Relaxed structures: C2/c SrSiO3(11-1) on I-42m Cu2ZnGeS4(110)

1 cell of SrSiO3(11-1) on 2 of Cu2ZnGeS4(110), with [1-10] along [1-10]; the film is strained by +4.8% and −3.3% in the plane and +0.0% along its normal. The learned potential PET-MAD placed the film on the substrate, for up to three pairs of terminations. DFT then relaxed up to 6 Å on each side of the interface, with the rest of the substrate held and the rest of the film rigid, and the same atoms of each slab alone.

The interface (24 Cu, 12 Ge, 72 O, 48 S, 24 Si, 24 Sr and 12 Zn atoms), relaxed in r2SCAN+rVV10:
216
Lattice="4.2816 6.0871 0 -8.6539 6.0871 0 0 0 60.48" pbc="T T F"
S -7.702 5.562 7.133
S -1.234 5.562 7.133
Cu -0.775 3.652 7.865
Cu -2.962 9.739 7.865
S -4.364 5.486 8.97
S 2.104 5.486 8.97
Ge -2.177 6.004 9.024
Ge -4.363 12.091 9.024
S -0.021 2.22 9.223
S -2.207 8.307 9.223
Zn -4.537 3.352 9.627
Zn 1.931 3.352 9.627
S -7.574 5.361 10.947
S -1.106 5.361 10.947
Cu -5.37 5.988 10.937
Cu 1.097 5.988 10.937
Cu -1.104 3.1 11.049
Cu -3.29 9.187 11.049
S -5.399 8.328 11.114
S 1.069 8.328 11.114
Zn 0 0 12.889
S 0.002 2.342 12.889
Ge -4.327 3.043 12.889
Ge 2.141 3.044 12.889
S -4.389 5.294 12.889
S 2.079 5.294 12.889
Zn -2.186 6.087 12.889
S -2.184 8.429 12.889
S -3.226 2.269 14.694
S -5.413 8.357 14.694
Cu -1.093 3.043 14.75
S -7.553 5.313 14.806
S -1.086 5.313 14.806
Cu -5.42 6.087 14.75
Cu 1.048 6.087 14.75
Cu -3.279 9.131 14.75
Ge 0 0 16.611
S -0.062 2.25 16.611
Zn -4.327 3.044 16.611
Zn 2.141 3.044 16.611
S -4.325 5.385 16.611
S 2.143 5.385 16.611
Ge -2.186 6.087 16.611
S -2.248 8.337 16.611
S -7.553 5.313 18.415
S -1.086 5.313 18.415
S -3.226 2.269 18.527
Cu -1.093 3.043 18.471
Cu -5.42 6.087 18.471
Cu 1.048 6.087 18.471
S -5.413 8.357 18.527
Cu -3.279 9.131 18.471
Zn 0 0 20.332
S 0.002 2.342 20.332
Ge -4.327 3.044 20.332
Ge 2.141 3.044 20.332
S -4.389 5.294 20.332
S 2.079 5.294 20.332
Zn -2.186 6.087 20.332
S -2.184 8.429 20.332
S -3.226 2.269 22.136
S -5.413 8.357 22.136
Cu -1.093 3.043 22.192
S -7.553 5.313 22.248
S -1.086 5.313 22.248
Cu -5.42 6.087 22.192
Cu 1.048 6.087 22.192
Cu -3.279 9.131 22.192
Zn 2.115 3.052 24.018
Ge -2.202 6.089 24.014
S -0.086 2.251 24.079
Zn -4.328 3.053 24.077
S -4.346 5.403 24.097
S 2.143 5.393 24.058
Ge -8.642 6.083 24.058
S -2.254 8.34 24.077
S -7.518 5.29 25.836
S -1.077 5.291 25.799
Cu 1.034 6.122 25.9
S -5.443 8.377 25.895
S -3.233 2.288 26.008
Cu -1.085 3.001 25.997
Cu -3.277 9.081 25.986
Cu -5.353 6.093 26.072
Zn -2.433 6.325 27.28
Ge 2.141 3.133 27.71
Zn 4.232 6.062 27.683
S 1.988 5.387 27.81
S 0.014 2.357 27.872
S -2.19 8.475 27.91
Ge 0.016 9.02 27.912
S -4.309 5.231 27.953
Cu -5.854 6.435 28.884
O -3.323 11.376 29.134
S -5.366 8.551 29.394
Cu 1.303 6.213 29.778
S 0.735 8.381 29.899
Si -3.889 11.76 30.587
O 3.263 6.175 30.729
Sr -0.358 2.574 30.94
Sr -2.629 8.361 30.994
O -7.225 6.931 31.062
O 0.354 5.058 31.282
O -4.572 7.223 31.845
O -3.61 10.614 31.761
Si -6.114 7.396 32.19
O -1.754 6.586 32.342
Si -0.702 5.404 32.424
O -1.607 4.002 32.662
O -6.712 8.743 32.79
Sr 2.531 5.064 32.924
Sr -3.937 5.151 33.022
O -6.354 6.141 33.315
O -1.774 9.624 33.253
Si -2.884 10.775 33.285
O -1.145 1.501 33.377
Si -1.778 2.859 33.893
O 0.127 5.626 33.856
O -3.275 2.987 34.42
O -4.029 10.881 34.378
Sr -1.098 7.786 34.754
Sr 1.033 1.62 34.945
O -0.808 3.476 35.109
O -3.382 6.197 35.118
Si 0.217 4.787 35.313
O 1.69 4.219 35.395
Si -4.065 7.122 36.219
O -5.54 7.695 36.162
O -0.412 5.708 36.437
O -3.065 8.452 36.444
Sr -4.9 10.317 36.627
Sr -2.765 4.126 36.755
O 0.09 0.763 37.019
O -0.608 8.944 37.134
O -4.005 6.267 37.657
Si -2.096 9.052 37.677
Si -0.986 1.048 38.15
O -2.01 2.253 38.091
O -2.706 10.417 38.222
O 2.42 5.717 38.358
Sr -6.405 6.804 38.618
Sr 0.065 6.804 38.617
O -2.288 7.892 38.878
O -5.818 9.28 39.013
O -2.142 5.27 39.139
Si -3.166 6.476 39.084
O -0.149 1.256 39.578
Si 2.226 4.557 39.559
O 0.738 4.662 40.099
O -4.237 6.759 40.218
Sr -1.391 3.397 40.481
Sr -3.627 9.379 40.608
O 3.193 5.16 40.792
O 0.55 7.904 40.798
Si -0.085 0.401 41.014
O -7.265 5.913 41.065
Si -0.092 8.833 41.917
O -1.567 9.405 41.86
O -0.721 1.331 42.135
O -3.374 4.075 42.141
Sr -5.21 5.94 42.325
Sr 1.208 5.836 42.453
O -4.592 8.56 42.717
O -0.918 4.567 42.832
Si -2.405 4.675 43.374
O -0.033 7.977 43.354
O 1.962 3.963 43.789
Si -5.667 8.845 43.848
O -3.015 6.04 43.92
O -6.544 7.428 44.056
Sr -0.245 2.427 44.315
Sr -2.432 8.514 44.316
O -2.597 3.515 44.576
O -6.127 4.902 44.711
O 1.831 6.98 44.837
Si 0.806 8.186 44.781
Si -6.737 6.267 45.257
O -4.83 9.053 45.276
O -8.226 6.372 45.797
O -0.265 8.469 45.916
Sr 2.582 5.107 46.178
Sr -3.936 5.002 46.305
O 0.24 3.527 46.495
O -5.771 6.87 46.49
Si -4.767 8.198 46.712
O -3.293 7.623 46.762
Si -0.383 4.438 47.646
O -1.855 5.019 47.602
O -5.454 9.109 47.815
O 0.644 5.761 47.858
Sr -1.22 7.638 48.013
Sr 0.922 1.432 48.179
O -4.977 4.221 48.322
O 3.121 6.263 48.491
O -0.236 3.596 49.091
Si 1.641 6.362 49.055
Si -5.955 4.44 49.542
O -7.052 5.613 49.635
O 1.006 7.705 49.631
O -2.536 9.102 49.712
Sr -4.895 10.068 49.901
Sr -2.635 4.103 50.274
O 1.55 5.222 50.29
O -2.065 6.625 50.442
Si 0.572 3.854 50.541
O 1.564 2.62 50.672
O -5.037 4.577 50.903
Si -2.752 7.978 50.951
O -4.303 8.043 51.247
O -0.475 4.309 51.626
Sr 0.016 6.817 51.832
Sr -6.133 6.743 51.854
O -1.845 8.548 52.199
Si -5.091 3.776 52.433
O -3.661 3.066 52.465
O -5.706 4.898 53.341

The strained slab of C2/c SrSiO3(11-1) alone (72 O, 24 Si and 24 Sr atoms), relaxed in r2SCAN+rVV10:
120
Lattice="4.2816 6.0871 0 -8.6539 6.0871 0 0 0 38.4" pbc="T T F"
O -3.155 10.4 7.323
O 3.488 6.16 8.234
Si -3.741 11.526 8.248
O -6.968 6.739 8.481
Sr -0.169 2.405 8.823
Sr -2.673 8.564 8.813
O 0.332 4.917 9.046
O -4.508 7.265 9.422
Si -6.062 7.324 9.72
O -3.773 10.726 9.777
O -1.724 6.6 9.995
Si -0.726 5.367 10.124
O -6.757 8.678 10.224
O -1.698 3.998 10.379
Sr 2.474 5.117 10.406
Sr -3.909 5.237 10.768
O -1.151 1.515 11.039
O -6.272 6.203 10.962
O -1.746 9.692 11.022
Si -2.846 10.862 11.13
Si -1.793 2.858 11.611
O 0.076 5.627 11.577
O -3.277 2.955 12.173
O -3.813 11.078 12.361
Sr -1.08 7.787 12.492
Sr 1.059 1.581 12.652
O -0.799 3.461 12.811
O -3.351 6.198 12.848
Si 0.229 4.783 13.019
O 1.703 4.201 13.054
O -5.52 7.685 13.894
Si -4.045 7.112 13.951
O -0.393 5.698 14.169
O -3.045 8.441 14.175
Sr -4.881 10.306 14.359
Sr -2.746 4.116 14.487
O 0.109 0.752 14.751
O -0.589 8.934 14.866
O -3.986 6.257 15.388
Si -2.077 9.042 15.408
O -1.991 2.243 15.823
Si -0.967 1.037 15.882
O -2.687 10.406 15.954
O 2.439 5.707 16.09
Sr -6.385 6.793 16.349
Sr 0.084 6.793 16.349
O -2.269 7.882 16.61
O -5.798 9.269 16.745
Si -3.147 6.465 16.815
O -2.122 5.26 16.871
O -0.13 1.246 17.31
Si 2.246 4.547 17.291
O 0.757 4.651 17.831
O -4.218 6.749 17.95
Sr -1.371 3.387 18.212
Sr -3.608 9.369 18.339
O 3.212 5.149 18.524
O 0.569 7.893 18.529
Si -0.066 0.39 18.746
O -7.246 5.902 18.796
Si -0.073 8.822 19.649
O -1.548 9.395 19.592
O -0.702 1.321 19.866
O -3.355 4.064 19.873
Sr -5.19 5.929 20.056
Sr 1.227 5.826 20.184
O -4.573 8.55 20.449
O -0.898 4.557 20.564
Si -2.386 4.665 21.106
O -0.014 7.967 21.086
O 1.981 3.953 21.52
Si -5.648 8.835 21.579
O -2.996 6.029 21.651
O -6.524 7.417 21.787
Sr -0.225 2.416 22.047
Sr -2.413 8.504 22.047
O -2.578 3.505 22.308
O -6.108 4.892 22.442
Si 0.825 8.175 22.513
O 1.85 6.97 22.569
Si -6.718 6.257 22.988
O -4.811 9.043 23.007
O -8.207 6.362 23.529
O -0.246 8.459 23.648
Sr 2.601 5.097 23.91
Sr -3.917 4.992 24.037
O 0.26 3.516 24.227
O -5.751 6.859 24.221
Si -4.748 8.187 24.444
O -3.273 7.612 24.494
O -1.836 5.009 25.334
Si -0.364 4.428 25.378
O -5.435 9.099 25.547
O 0.663 5.75 25.589
Sr -1.201 7.628 25.745
Sr 0.941 1.422 25.911
O -4.957 4.21 26.054
O 3.14 6.253 26.223
O -0.217 3.586 26.822
Si 1.66 6.352 26.787
Si -5.936 4.43 27.273
O -7.033 5.603 27.367
O 1.026 7.695 27.363
O -2.517 9.092 27.443
Sr -4.876 10.058 27.632
Sr -2.615 4.093 28.006
O 1.569 5.212 28.022
O -2.046 6.614 28.174
Si 0.591 3.844 28.273
O 1.583 2.61 28.404
O -5.018 4.566 28.634
Si -2.733 7.968 28.683
O -4.283 8.032 28.978
O -0.456 4.299 29.357
Sr -6.114 6.732 29.586
Sr 0.035 6.807 29.564
O -1.826 8.537 29.93
O -3.642 3.056 30.196
Si -5.072 3.766 30.165
O -5.687 4.888 31.072
